Crystal record: Zr3Se4 (C2/m)

The starting structure is a guess, made by putting other elements into another crystal's structure, and relaxing or resizing it with learned potentials.

Method
r2SCAN: meta-GGA DFT (our DFT code), gave the structure
HSE06: hybrid DFT (our DFT code), at the r2SCAN geometry
PBEsol: plane-wave DFT (our DFT code), relaxed for itself
PET-MAD-S 1.6: machine-learned potential, relaxed for itself

Computing times, on virtual CPUs of a shared AMD EPYC server
Method | k-points | One run
r2SCAN (our DFT code) | 10×6×10 | 2.5 min on 1 CPU
r2SCAN (VASP) | 10×6×10 | not given
PBEsol (our DFT code) | 10×6×10 | 86 s on 1 CPU
r2SCAN+SOC (our DFT code) | 10×6×10 | 1.9 min on 4 CPUs
HSE06 (our DFT code) | 10×6×10 | 39 s on 16 CPUs
PET-MAD-S 1.6 | n/a | under 1 s on 1 CPU
One run is the wall time to compute the 7-atom cell from scratch, at fixed geometry with those k-points, plus any analysis of its bands, orbitals and charges, which differs between methods.

HSE06 tends to make a metal's bands too wide and its moments too large, so a GGA is often nearer to measurement. The density of states is a broadened average over interpolated bands, and can be 20% or more from the value at the Fermi level itself.

Properties
Property | r2SCAN | HSE06 | PBEsol | PET-MAD-S 1.6
Formation energy (eV/atom) | −1.530 | n/a | −1.385 | −1.548
Volume per atom (Å³) | 22.84 | n/a | 21.91 | 23.01
Bulk modulus (GPa) | n/a | n/a | 81 | 76
Density of states at E_F (states/eV per atom) | 0.53 | 0.45 | 0.58 | n/a
Shear modulus (GPa) | n/a | n/a | 33 | 34
Debye temperature from elasticity (K) | n/a | n/a | 272 | 277
Highest phonon at Γ (cm⁻¹) | n/a | n/a | 257 | 257

It has no band gap in r2SCAN, and the states at the Fermi level are mainly Zr d. It has none in HSE06 either.

Stability
At 0 K, PBEsol finds no imaginary vibration at the zone centre.

Structure
data_Zr3Se4
_symmetry_space_group_name_H-M 'C2/m'
_symmetry_Int_Tables_number 12
_cell_length_a 14.438
_cell_length_b 3.692
_cell_length_c 6.737
_cell_angle_alpha 90
_cell_angle_beta 117.1
_cell_angle_gamma 90
loop_
_atom_site_label
_atom_site_fract_x
_atom_site_fract_y
_atom_site_fract_z
Se1 0.1079 0 0.4459
Se2 0.3658 0 0.0336
Zr1 0 0 0
Zr2 0.2538 0 0.2987